Relaxed structures from a DFT study of gaseous ZnCp2; name: bis(cyclopentadienyl)zinc

They can include metastable forms and fragments. An ion may have rearranged or come apart. Learned potentials proposed many of the starting structures.

The neutral form of ZnCp2 (10 C, 10 H and 1 Zn atoms, singlet), relaxed in ωB97X-D3(BJ):
21
pbc="F F F"
Zn -0.011 0.535 0.138
C 1.583 0.401 -1.065
C 0.849 -0.252 -2.155
C 0.961 -1.62 -1.994
C 1.797 -1.89 -0.858
C 2.208 -0.691 -0.308
H 2.047 1.387 -1.172
H 0.311 0.273 -2.948
H 0.478 -2.376 -2.617
H 2.05 -2.883 -0.483
H 2.879 -0.557 0.543
C -1.833 1.79 0.723
C -2.243 0.472 0.367
C -1.64 -0.441 1.285
C -0.862 0.319 2.211
C -0.98 1.695 1.861
H -2.127 2.71 0.217
H -2.905 0.206 -0.457
H -1.766 -1.523 1.289
H -0.286 -0.085 3.044
H -0.508 2.53 2.379

The cation of ZnCp2 (10 C, 10 H and 1 Zn atoms, charge +1, doublet), relaxed in ωB97X-D3(BJ):
21
pbc="F F F"
Zn 0.137 -0.632 -0.219
C -1.594 0.106 -1.045
C -1.073 1.345 -1.575
C -1.334 2.402 -0.634
C -2.057 1.881 0.419
C -2.275 0.481 0.173
H -1.911 -0.732 -1.677
H -0.584 1.462 -2.545
H -1.002 3.435 -0.748
H -2.407 2.423 1.298
H -2.879 -0.188 0.792
C 1.573 -2.26 -0.01
C 1.042 -1.943 1.281
C 1.397 -0.589 1.586
C 2.144 -0.069 0.486
C 2.255 -1.101 -0.502
H 1.508 -3.226 -0.511
H 0.501 -2.627 1.936
H 1.168 -0.061 2.513
H 2.588 0.925 0.425
H 2.802 -1.032 -1.442

The anion of ZnCp2 (10 C, 10 H and 1 Zn atoms, charge -1, doublet), relaxed in ωB97X-D3(BJ):
21
pbc="F F F"
Zn 0.339 1.219 -0.305
C 1.758 0.083 -1.64
C 0.814 -0.913 -2.061
C 0.941 -2.018 -1.209
C 1.969 -1.743 -0.263
C 2.482 -0.466 -0.524
H 2.077 0.943 -2.236
H 0.12 -0.815 -2.9
H 0.323 -2.919 -1.235
H 2.276 -2.4 0.556
H 3.295 0.031 0.013
C -1.972 0.349 0.154
C -0.884 -0.039 1.011
C -0.849 0.895 2.097
C -1.884 1.828 1.904
C -2.573 1.495 0.711
H -2.286 -0.186 -0.746
H -0.317 -0.97 0.936
H -0.138 0.874 2.927
H -2.087 2.696 2.537
H -3.403 2.057 0.273
